Relaxed structures from a DFT study of these cases:
- a parallel bilayer of WS2 in AbA BcB stacking; under a vertical pressure of 0.5 GPa, sites lettered from the bottom, anions in capitals
- a parallel bilayer of WS2 midway between AbA BcB and AbA CaC stacking; under a vertical pressure of 0.5 GPa, sites lettered from the bottom, anions in capitals
- a parallel bilayer of WS2 in AbA AbA stacking; under a vertical pressure of 0.5 GPa, sites lettered from the bottom, anions in capitals
- a parallel bilayer of WS2 sliding from AbA BcB to AbA CaC stacking; under a vertical pressure of 0.5 GPa, sites lettered from the bottom, anions in capitals
- a parallel bilayer of WS2 with its upper layer shifted 1/6 of the cell's long diagonal from AbA AbA stacking; under a vertical pressure of 0.5 GPa, sites lettered from the bottom, anions in capitals
- a parallel bilayer of WS2 with its upper layer shifted 5/12 of the cell's long diagonal from AbA AbA stacking; under a vertical pressure of 0.5 GPa, sites lettered from the bottom, anions in capitals

They can include metastable forms, forms that only their symmetry keeps from distorting, and reference structures, such as a clean host or a free molecule. Many lattices were held, and may come from another functional.

A free-standing sheet (4 S and 2 W atoms), relaxed in r2SCAN+rVV10 under a vertical pressure of 0.5 GPa:
6
Lattice="2.7482 -1.5867 0 2.7482 1.5867 0 0 0 24" pbc="T T F"
S 0 0 7.055
W 1.832 0 8.619
S 0 0 10.183
S 0 0 13.817
W 1.832 0 15.381
S 0 0 16.945

A free-standing sheet (4 S and 2 W atoms), relaxed in r2SCAN+rVV10 with the layers' lateral shift held under a vertical pressure of 0.5 GPa:
6
Lattice="2.7482 -1.5867 0 2.7482 1.5867 0 0 0 24" pbc="T T F"
S 0.003 0 7.172
W 1.832 0 8.735
S 5.493 0 10.299
S 0.919 0 13.701
W 2.748 0 15.265
S 0.913 0 16.828

A free-standing sheet (4 S and 2 W atoms), relaxed in r2SCAN+rVV10 under a vertical pressure of 0.5 GPa:
6
Lattice="2.7482 -1.5867 0 2.7482 1.5867 0 0 0 24" pbc="T T F"
S 0 0 7.337
W 1.832 0 8.901
S 0 0 10.465
S 1.832 0 13.536
W 3.664 0 15.099
S 1.832 0 16.663

A free-standing sheet (4 S and 2 W atoms), relaxed in r2SCAN+rVV10 with the layers' lateral shift held under a vertical pressure of 0.5 GPa:
6
Lattice="2.7482 -1.5867 0 2.7482 1.5867 0 0 0 24" pbc="T T F"
S 5.495 0 7.308
W 1.832 0 8.871
S 0.001 0 10.435
S 2.289 0 13.565
W 4.123 0 15.128
S 2.291 0 16.692

A free-standing sheet (4 S and 2 W atoms), relaxed in r2SCAN+rVV10 with the layers' lateral shift held under a vertical pressure of 0.5 GPa:
6
Lattice="2.7482 -1.5867 0 2.7482 1.5867 0 0 0 24" pbc="T T F"
S 0 0 7.286
W 1.832 0 8.849
S 0 0 10.413
S 2.748 0 13.587
W 4.58 0 15.151
S 2.748 0 16.714

A free-standing sheet (4 S and 2 W atoms), relaxed in rev-vdW-DF2 under a vertical pressure of 0.5 GPa:
6
Lattice="2.7455 -1.5851 0 2.7455 1.5851 0 0 0 24" pbc="T T F"
S 0 0 7.06
W 1.83 0 8.637
S 0 0 10.215
S 0 0 13.785
W 1.83 0 15.363
S 0 0 16.94

A free-standing sheet (4 S and 2 W atoms), relaxed in rev-vdW-DF2 with the layers' lateral shift held under a vertical pressure of 0.5 GPa:
6
Lattice="2.7455 -1.5851 0 2.7455 1.5851 0 0 0 24" pbc="T T F"
S 0.003 0 7.175
W 1.831 0 8.752
S 5.488 0 10.331
S 0.918 0 13.669
W 2.745 0 15.247
S 0.913 0 16.825

A free-standing sheet (4 S and 2 W atoms), relaxed in rev-vdW-DF2 under a vertical pressure of 0.5 GPa:
6
Lattice="2.7455 -1.5851 0 2.7455 1.5851 0 0 0 24" pbc="T T F"
S 0 0 7.35
W 1.83 0 8.927
S 0 0 10.506
S 1.83 0 13.495
W 3.661 0 15.072
S 1.83 0 16.65

A free-standing sheet (4 S and 2 W atoms), relaxed in rev-vdW-DF2 with the layers' lateral shift held under a vertical pressure of 0.5 GPa:
6
Lattice="2.7455 -1.5851 0 2.7455 1.5851 0 0 0 24" pbc="T T F"
S 5.489 0 7.319
W 1.83 0 8.896
S 0.002 0 10.474
S 2.287 0 13.526
W 4.118 0 15.104
S 2.289 0 16.681

A free-standing sheet (4 S and 2 W atoms), relaxed in rev-vdW-DF2 with the layers' lateral shift held under a vertical pressure of 0.5 GPa:
6
Lattice="2.7455 -1.5851 0 2.7455 1.5851 0 0 0 24" pbc="T T F"
S 0 0 7.295
W 1.83 0 8.872
S 0 0 10.45
S 2.746 0 13.55
W 4.576 0 15.128
S 2.745 0 16.705

A free-standing sheet (4 S and 2 W atoms), relaxed in optB86b-vdW under a vertical pressure of 0.5 GPa:
6
Lattice="2.7439 -1.5842 0 2.7439 1.5842 0 0 0 24" pbc="T T F"
S 0 0 7.055
W 1.829 0 8.633
S 0 0 10.212
S 0 0 13.788
W 1.829 0 15.367
S 0 0 16.945

A free-standing sheet (4 S and 2 W atoms), relaxed in optB86b-vdW with the layers' lateral shift held under a vertical pressure of 0.5 GPa:
6
Lattice="2.7439 -1.5842 0 2.7439 1.5842 0 0 0 24" pbc="T T F"
S 0.003 0 7.169
W 1.83 0 8.747
S 5.485 0 10.325
S 0.918 0 13.675
W 2.744 0 15.253
S 0.912 0 16.831

A free-standing sheet (4 S and 2 W atoms), relaxed in optB86b-vdW under a vertical pressure of 0.5 GPa:
6
Lattice="2.7439 -1.5842 0 2.7439 1.5842 0 0 0 24" pbc="T T F"
S 0 0 7.341
W 1.829 0 8.918
S 0 0 10.497
S 1.829 0 13.503
W 3.659 0 15.081
S 1.829 0 16.659

A free-standing sheet (4 S and 2 W atoms), relaxed in optB86b-vdW with the layers' lateral shift held under a vertical pressure of 0.5 GPa:
6
Lattice="2.7439 -1.5842 0 2.7439 1.5842 0 0 0 24" pbc="T T F"
S 5.486 0 7.31
W 1.829 0 8.888
S 0.002 0 10.467
S 2.285 0 13.534
W 4.116 0 15.112
S 2.288 0 16.69

A free-standing sheet (4 S and 2 W atoms), relaxed in optB86b-vdW with the layers' lateral shift held under a vertical pressure of 0.5 GPa:
6
Lattice="2.7439 -1.5842 0 2.7439 1.5842 0 0 0 24" pbc="T T F"
S 0 0 7.286
W 1.829 0 8.864
S 0 0 10.443
S 2.744 0 13.557
W 4.573 0 15.136
S 2.744 0 16.714

A free-standing sheet (4 S and 2 W atoms), relaxed in LDA under a vertical pressure of 0.5 GPa:
6
Lattice="2.7114 -1.5654 0 2.7114 1.5654 0 0 0 24" pbc="T T F"
S 0 0 7.088
W 1.808 0 8.651
S 0 0 10.216
S 0 0 13.784
W 1.808 0 15.349
S 0 0 16.912

A free-standing sheet (4 S and 2 W atoms), relaxed in LDA with the layers' lateral shift held under a vertical pressure of 0.5 GPa:
6
Lattice="2.7114 -1.5654 0 2.7114 1.5654 0 0 0 24" pbc="T T F"
S 0.002 0 7.217
W 1.808 0 8.78
S 5.42 0 10.345
S 0.906 0 13.655
W 2.711 0 15.22
S 0.902 0 16.783

A free-standing sheet (4 S and 2 W atoms), relaxed in LDA under a vertical pressure of 0.5 GPa:
6
Lattice="2.7114 -1.5654 0 2.7114 1.5654 0 0 0 24" pbc="T T F"
S 0 0 7.434
W 1.808 0 8.997
S 0 0 10.563
S 1.808 0 13.438
W 3.615 0 15.002
S 1.808 0 16.566

A free-standing sheet (4 S and 2 W atoms), relaxed in LDA with the layers' lateral shift held under a vertical pressure of 0.5 GPa:
6
Lattice="2.7114 -1.5654 0 2.7114 1.5654 0 0 0 24" pbc="T T F"
S 5.421 0 7.395
W 1.808 0 8.958
S 0.002 0 10.523
S 2.258 0 13.477
W 4.067 0 15.042
S 2.26 0 16.605

A free-standing sheet (4 S and 2 W atoms), relaxed in LDA with the layers' lateral shift held under a vertical pressure of 0.5 GPa:
6
Lattice="2.7114 -1.5654 0 2.7114 1.5654 0 0 0 24" pbc="T T F"
S 0 0 7.365
W 1.808 0 8.928
S 0 0 10.493
S 2.712 0 13.507
W 4.519 0 15.072
S 2.711 0 16.635

A free-standing sheet (4 S and 2 W atoms), relaxed in r2SCAN+rVV10 with the layers' lateral shift held under a vertical pressure of 0.5 GPa:
6
Lattice="2.7482 -1.5867 0 2.7482 1.5867 0 0 0 24" pbc="T T F"
S 2.748 1.584 7.237
W 1.832 0 8.8
S 2.748 -1.583 10.364
S 2.748 0.393 13.636
W 4.58 0.397 15.2
S 2.748 0.4 16.763
